Relaxed structures: F-43m GaAs(110) on Pa-3 MgTe2(110)

3 cells of GaAs(110) on 1 of MgTe2(110), with [1-1-2] along [001]; the film is strained by +1.8% and +1.8% in the plane and −0.9% along its normal. The learned potential PET-MAD placed the film on the substrate, for up to three pairs of terminations. DFT then relaxed up to 6 Å on each side of the interface, with the rest of the substrate held and the rest of the film rigid, and the same atoms of each slab alone.

The interface (36 As, 36 Ga, 18 Mg and 36 Te atoms), relaxed in r2SCAN+rVV10:
126
Lattice="7.0431 0 0 0 9.9604 0 0 0 60.48" pbc="T T F"
Te 4.68 4.923 7.495
Te 2.595 1.087 8.649
Te 4.367 8.888 8.569
Mg 7.023 5.008 9.041
Mg 6.939 0.112 9.128
Te 2.855 5.048 9.597
Te 6.169 2.602 10.13
Mg 3.378 2.477 11.119
Mg 3.574 7.519 11.068
Te 0.875 8.564 11.249
Te 6.234 6.386 11.328
Te 0.774 2.488 12.381
Te 4.297 0.016 12.527
Mg 0 0 13.676
Te 4.319 3.852 13.676
Mg 0 4.98 13.676
Te 2.724 6.108 13.676
Te 2.724 0 14.804
Te 6.246 7.47 15.038
Te 6.246 1.362 16.166
Mg 3.522 2.49 16.166
Te 0.797 3.618 16.166
Mg 3.522 7.47 16.166
Te 0.797 7.47 17.294
Te 4.319 4.98 17.528
Mg 0 0 18.656
Te 2.724 1.128 18.656
Mg 0 4.98 18.656
Te 4.319 8.832 18.656
Te 2.724 4.98 19.784
Te 6.246 2.49 20.019
Mg 3.522 2.49 21.146
Te 6.246 6.342 21.146
Mg 3.522 7.47 21.146
Te 0.797 8.598 21.146
Te 0.797 2.49 22.274
Te 4.319 0 22.509
Mg 0 0 23.637
Te 4.319 3.852 23.637
Mg 0 4.98 23.637
Te 2.724 6.108 23.637
Te 2.728 9.941 24.772
Te 6.258 7.499 24.98
Mg 3.572 2.415 26.107
Te 0.842 3.587 26.122
Mg 3.527 7.455 26.127
Te 6.295 1.332 26.213
Te 4.339 4.925 27.228
Te 0.811 7.599 27.252
Mg 6.893 5.204 28.354
Te 4.398 8.749 28.681
Mg 0.019 0.047 28.803
Te 2.924 1.212 28.857
Te 2.515 4.57 29.334
As 6.322 1.804 30.811
Ga 6.448 4.317 30.8
As 1.311 8.475 30.922
Ga 3.637 7.771 31.125
Ga 1.512 0.936 31.33
As 4.058 5.32 31.264
Ga 5.206 1.077 32.881
As 2.87 1.938 33.044
As 0.329 5.179 32.959
Ga 0.302 7.658 32.97
As 5.036 8.569 32.983
Ga 2.665 4.405 33.09
As 6.285 1.889 34.945
As 1.52 8.531 34.939
Ga 1.577 1.056 34.965
Ga 6.249 4.363 34.965
As 3.922 5.245 35.003
Ga 3.863 7.725 34.97
Ga 5.071 1.062 36.943
As 2.739 1.902 36.943
Ga 2.724 4.382 36.943
As 0.391 5.222 36.943
Ga 0.376 7.702 36.943
As 5.087 8.542 36.943
Ga 1.55 1.062 38.923
As 6.26 1.902 38.923
Ga 6.245 4.382 38.923
As 3.913 5.222 38.923
Ga 3.897 7.702 38.923
As 1.565 8.542 38.923
Ga 5.071 1.062 40.904
As 2.739 1.902 40.904
Ga 2.724 4.382 40.904
As 0.391 5.222 40.904
Ga 0.376 7.702 40.904
As 5.087 8.542 40.904
Ga 1.55 1.062 42.885
As 6.26 1.902 42.884
Ga 6.245 4.382 42.885
As 3.913 5.222 42.884
Ga 3.897 7.702 42.885
As 1.565 8.542 42.884
Ga 5.071 1.062 44.865
As 2.739 1.902 44.865
Ga 2.724 4.382 44.865
As 0.391 5.222 44.865
Ga 0.376 7.702 44.865
As 5.087 8.542 44.865
Ga 1.55 1.062 46.846
As 6.26 1.902 46.846
Ga 6.245 4.382 46.846
As 3.913 5.222 46.846
Ga 3.897 7.702 46.846
As 1.565 8.542 46.846
Ga 5.061 1.054 48.812
As 2.719 1.888 48.838
Ga 2.713 4.374 48.812
As 0.371 5.208 48.838
Ga 0.365 7.694 48.812
As 5.066 8.528 48.838
As 6.271 1.911 50.796
As 3.923 5.231 50.796
As 1.575 8.551 50.796
Ga 1.56 1.069 50.883
Ga 6.255 4.389 50.883
Ga 3.907 7.709 50.883
Ga 4.737 0.834 52.338
Ga 2.389 4.154 52.338
Ga 0.041 7.474 52.338
As 2.598 1.81 53.003
As 0.25 5.13 53.003
As 4.945 8.45 53.003

The strained slab of F-43m GaAs(110) alone (36 As and 36 Ga atoms), relaxed in r2SCAN+rVV10:
72
Lattice="7.0431 0 0 0 9.9604 0 0 0 35.84" pbc="T T F"
As 6.135 1.815 6.824
As 3.788 5.136 6.825
As 1.44 8.456 6.825
Ga 1.226 0.835 7.486
Ga 5.922 4.155 7.486
Ga 3.574 7.475 7.486
Ga 5.094 1.077 8.937
Ga 2.747 4.397 8.937
Ga 0.399 7.718 8.938
As 2.761 1.918 9.018
As 0.413 5.239 9.018
As 5.109 8.559 9.018
Ga 1.548 1.064 11.002
As 6.247 1.898 10.973
Ga 6.244 4.384 11.002
As 3.899 5.218 10.973
Ga 3.896 7.704 11.002
As 1.552 8.539 10.973
Ga 5.074 1.071 12.968
As 2.741 1.911 12.968
Ga 2.726 4.391 12.968
As 0.394 5.231 12.968
Ga 0.379 7.711 12.968
As 5.089 8.551 12.968
Ga 1.552 1.071 14.949
As 6.263 1.911 14.948
Ga 6.248 4.391 14.949
As 3.915 5.231 14.948
Ga 3.9 7.711 14.949
As 1.567 8.551 14.948
Ga 5.074 1.071 16.929
As 2.741 1.911 16.929
Ga 2.726 4.391 16.929
As 0.394 5.231 16.929
Ga 0.379 7.711 16.929
As 5.089 8.551 16.929
Ga 1.552 1.071 18.91
As 6.263 1.911 18.91
Ga 6.248 4.391 18.91
As 3.915 5.231 18.91
Ga 3.9 7.711 18.91
As 1.567 8.551 18.91
Ga 5.074 1.071 20.89
As 2.741 1.911 20.89
Ga 2.726 4.391 20.89
As 0.394 5.231 20.89
Ga 0.379 7.711 20.89
As 5.089 8.551 20.89
Ga 1.552 1.071 22.871
As 6.263 1.911 22.87
Ga 6.248 4.391 22.871
As 3.915 5.231 22.87
Ga 3.9 7.711 22.871
As 1.567 8.551 22.87
Ga 5.063 1.063 24.837
Ga 2.716 4.383 24.837
Ga 0.368 7.703 24.837
As 2.721 1.897 24.863
As 0.374 5.217 24.863
As 5.069 8.537 24.863
As 6.273 1.92 26.821
As 3.926 5.24 26.821
As 1.578 8.56 26.821
Ga 1.562 1.077 26.908
Ga 6.258 4.398 26.908
Ga 3.91 7.718 26.908
Ga 4.739 0.843 28.363
Ga 2.392 4.163 28.363
Ga 0.044 7.483 28.363
As 2.6 1.819 29.028
As 0.253 5.139 29.028
As 4.948 8.459 29.028
